Relaxed crystal structures

PbFe2O4 (R3), relaxed in r2SCAN+U:
{"group": "R3", "cell": {"a": 5.416, "c": 14.359}, "sites": [["Pb", "3a", 0, 0, 0.399], ["Fe", "3a", 0, 0, 0.1278], ["Fe", "3a", 0, 0, 0.875], ["O", "3a", 0, 0, 0.0013], ["O", "9b", 0.3391, 0.3307, 0.1615]]}
